Relaxed structures: I41/amd Sn(100) on C2/c Ta2O5(111)

5 cells of Sn(100) on 2 of Ta2O5(111), with [011] along [1-10]; the film is strained by +4.9% and +2.8% in the plane and −4.5% along its normal. The learned potential PET-MAD placed the film on the substrate, for up to three pairs of terminations. DFT then relaxed up to 6 Å on each side of the interface, with the rest of the substrate held and the rest of the film rigid, and the same atoms of each slab alone.

The interface (O120Sn40Ta48), relaxed in r2SCAN+rVV10:
208
Lattice="6.841 0 0 -0.8676 14.6405 0 0 0 43.2" pbc="T T F"
O -0.031 6.255 6.774
O -0.464 13.575 6.774
O 2.839 6.934 6.916
O 2.406 14.255 6.916
O -0.086 2.358 7.204
O -0.52 9.678 7.204
O 1.905 4.12 7.388
O 1.471 11.441 7.388
O 4.901 4.379 7.548
O 4.467 11.699 7.548
Ta 0.033 4.457 7.581
Ta -0.401 11.777 7.581
Ta 0.146 0.578 7.727
Ta -0.288 7.899 7.727
O 3.639 2.031 8.22
O 3.205 9.352 8.22
Ta 3.546 0.095 8.557
Ta 3.426 3.82 8.566
Ta 3.112 7.415 8.557
Ta 2.992 11.14 8.566
O 5.511 0.101 8.668
O 5.077 7.421 8.668
O 1.539 0.635 8.948
O 1.106 7.955 8.948
O 0.149 4.944 9.297
O -0.285 12.264 9.297
O 2.741 5.662 9.476
O 2.307 12.982 9.476
O 1.956 3.201 10.119
O 1.522 10.521 10.119
O 4.515 3.847 10.261
O 4.081 11.167 10.261
O 3.565 0.957 10.733
O 3.131 8.278 10.733
Ta 1.607 1.492 10.995
O 6.51 1.545 10.958
Ta 1.417 5.087 10.968
Ta 1.173 8.813 10.995
O 6.076 8.866 10.958
Ta 0.983 12.407 10.968
O 1.004 6.838 11.319
O 0.57 14.158 11.319
O 4.975 6.304 11.546
O 4.541 13.624 11.546
O -0.039 4.292 11.932
O -0.472 11.612 11.932
Ta 5.091 0.754 11.959
Ta 4.903 4.379 11.976
Ta 4.657 8.074 11.959
Ta 4.469 11.7 11.976
O 2.853 4.939 12.278
O 2.419 12.259 12.278
O 1.89 2.042 12.695
O 1.457 9.362 12.695
O 4.461 2.63 12.824
O 4.027 9.95 12.824
O 3.679 0.176 13.454
O 3.245 7.496 13.454
O 6.249 0.764 13.583
O 5.815 8.084 13.583
O 4.853 5.187 14
O 4.419 12.508 14
Ta 3.056 2.04 14.294
Ta 2.823 5.728 14.265
O 0.914 5.825 14.278
Ta 2.622 9.361 14.294
Ta 2.39 13.049 14.265
O 0.48 13.145 14.278
O 2.722 3.805 14.718
O 2.288 11.125 14.718
O -0.146 3.226 14.861
O -0.58 10.546 14.861
O 1.661 1.205 15.301
Ta 6.593 1.302 15.314
Ta 6.361 4.99 15.284
O 1.227 8.526 15.301
Ta 6.159 8.622 15.314
Ta 5.927 12.31 15.284
O 4.563 1.843 15.579
O 4.129 9.163 15.579
O 3.167 6.266 15.995
O 2.733 13.587 15.995
O 5.737 6.854 16.125
O 5.304 14.175 16.125
O 4.956 4.4 16.754
O 4.522 11.721 16.754
O 0.685 4.988 16.884
O 0.251 12.309 16.884
O 6.564 2.091 17.301
O 6.13 9.412 17.301
Ta 4.534 2.632 17.565
O 2.625 2.729 17.578
Ta 4.332 6.265 17.595
O 2.191 10.049 17.578
Ta 4.1 9.953 17.565
Ta 3.899 13.585 17.595
O 4.432 0.709 18.018
O 3.999 8.029 18.018
O 1.564 0.13 18.162
O 1.13 7.45 18.162
Ta 1.23 1.894 18.585
O 2.938 5.43 18.601
Ta 1.029 5.527 18.615
Ta 0.796 9.214 18.585
Ta 0.595 12.847 18.615
O 2.504 12.75 18.601
O 5.84 6.067 18.879
O 5.406 13.388 18.879
O 4.878 3.171 19.296
O 4.444 10.491 19.296
O 0.607 3.759 19.426
O 0.173 11.079 19.426
O 6.666 1.304 20.055
O 6.233 8.625 20.055
O 2.396 1.893 20.184
O 1.962 9.213 20.184
O 1 6.316 20.601
O 0.566 13.636 20.601
Ta 6.041 3.169 20.915
Ta 5.793 6.864 20.88
O 3.891 6.952 20.883
Ta 5.607 10.489 20.915
Ta 5.36 14.184 20.881
O 3.457 14.272 20.885
O 5.715 4.934 21.323
O 5.282 12.254 21.323
O 2.845 4.375 21.522
O 2.411 11.696 21.523
Ta 2.709 2.421 21.898
O 4.635 2.356 21.924
Ta 2.47 6.137 21.887
Ta 2.275 9.741 21.898
O 4.202 9.678 21.925
Ta 2.036 13.458 21.888
O 0.717 2.967 22.186
O 0.283 10.288 22.186
O 6.598 0.078 22.598
O 6.163 7.399 22.597
O 2.32 0.696 22.733
O 1.887 8.015 22.731
O 1.105 5.528 23.356
O 0.672 12.849 23.359
O 3.722 6.23 23.471
O 3.287 13.554 23.474
O 2.744 3.241 23.968
O 2.311 10.56 23.965
O 5.652 3.819 24.212
O 5.222 11.143 24.215
Ta 0.87 0.073 24.267
Ta 0.758 3.78 24.253
Ta 0.436 7.392 24.264
Ta 0.327 11.1 24.256
O 0.635 1.865 24.693
O 0.2 9.184 24.69
Ta 4.215 3.26 25.196
Ta 3.847 6.742 25.204
Ta 3.782 10.58 25.192
Ta 3.411 14.061 25.209
O 4.452 1.398 25.339
O 5.85 6.711 25.266
O 4.022 8.717 25.331
O 5.415 14.033 25.27
O 1.943 7.059 25.406
O 1.507 14.377 25.411
O 0.97 4.356 25.939
O 0.547 11.667 25.945
O 3.799 4.973 25.998
O 3.368 12.291 25.997
Sn 0.752 4.799 28.036
Sn 0.303 12.153 28.031
Sn 5.095 3.035 28.14
Sn 4.67 10.349 28.127
Sn 6.503 0.313 28.331
Sn 2.182 2.009 28.32
Sn 6.074 7.625 28.312
Sn 1.744 9.328 28.314
Sn 3.182 6.567 28.504
Sn 2.753 13.884 28.533
Sn 4.167 4.729 30.648
Sn 3.775 11.961 30.617
Sn 5.645 1.927 30.968
Sn 1.486 3.346 31.016
Sn 5.254 9.182 30.96
Sn 1.035 10.716 31.007
Sn 2.909 0.572 31.098
Sn -0.112 6.347 31.066
Sn 2.475 7.92 31.083
Sn -0.58 13.702 31.076
Sn 6.441 0.475 33.832
Sn 2.146 2.12 33.834
Sn 4.899 3.403 33.832
Sn 0.604 5.048 33.834
Sn 3.357 6.332 33.832
Sn 5.904 7.976 33.834
Sn 1.816 9.26 33.832
Sn 4.362 10.904 33.834
Sn 0.274 12.188 33.832
Sn 2.82 13.832 33.834
Sn 2.954 0.576 36.467
Sn 5.615 2.025 36.464
Sn 1.413 3.504 36.467
Sn 4.074 4.953 36.464
Sn -0.129 6.432 36.467
Sn 2.532 7.881 36.464
Sn 5.17 9.36 36.467
Sn 0.99 10.809 36.464
Sn 3.629 12.289 36.467
Sn -0.551 13.737 36.464

The strained slab of I41/amd Sn(100) alone (Sn40), relaxed in r2SCAN+rVV10:
40
Lattice="6.841 0 0 -0.8676 14.6405 0 0 0 21.6" pbc="T T F"
Sn 6.428 0.458 6.743
Sn 2.248 1.904 6.743
Sn 0.709 4.824 6.742
Sn 3.343 6.317 6.749
Sn 6.003 7.76 6.747
Sn 1.807 9.232 6.744
Sn 4.465 10.683 6.747
Sn 0.264 12.166 6.748
Sn 2.921 13.615 6.749
Sn 4.891 3.375 6.75
Sn 3.044 0.407 9.38
Sn 5.655 1.942 9.383
Sn 1.504 3.332 9.377
Sn 4.111 4.874 9.379
Sn -0.038 6.26 9.376
Sn 2.568 7.804 9.383
Sn 5.262 9.187 9.381
Sn 1.029 10.727 9.378
Sn 3.72 12.115 9.38
Sn -0.515 13.661 9.376
Sn 6.495 0.351 12.223
Sn 2.201 1.996 12.224
Sn 4.954 3.28 12.223
Sn 0.659 4.924 12.224
Sn 3.412 6.208 12.223
Sn 5.959 7.852 12.224
Sn 1.87 9.136 12.223
Sn 4.417 10.78 12.224
Sn 0.329 12.064 12.223
Sn 2.875 13.708 12.224
Sn 3.009 0.452 14.858
Sn 5.67 1.901 14.855
Sn 1.468 3.38 14.858
Sn 4.129 4.829 14.855
Sn -0.074 6.309 14.858
Sn 2.587 7.757 14.855
Sn 5.225 9.237 14.858
Sn 1.045 10.685 14.855
Sn 3.683 12.165 14.858
Sn -0.497 13.613 14.855
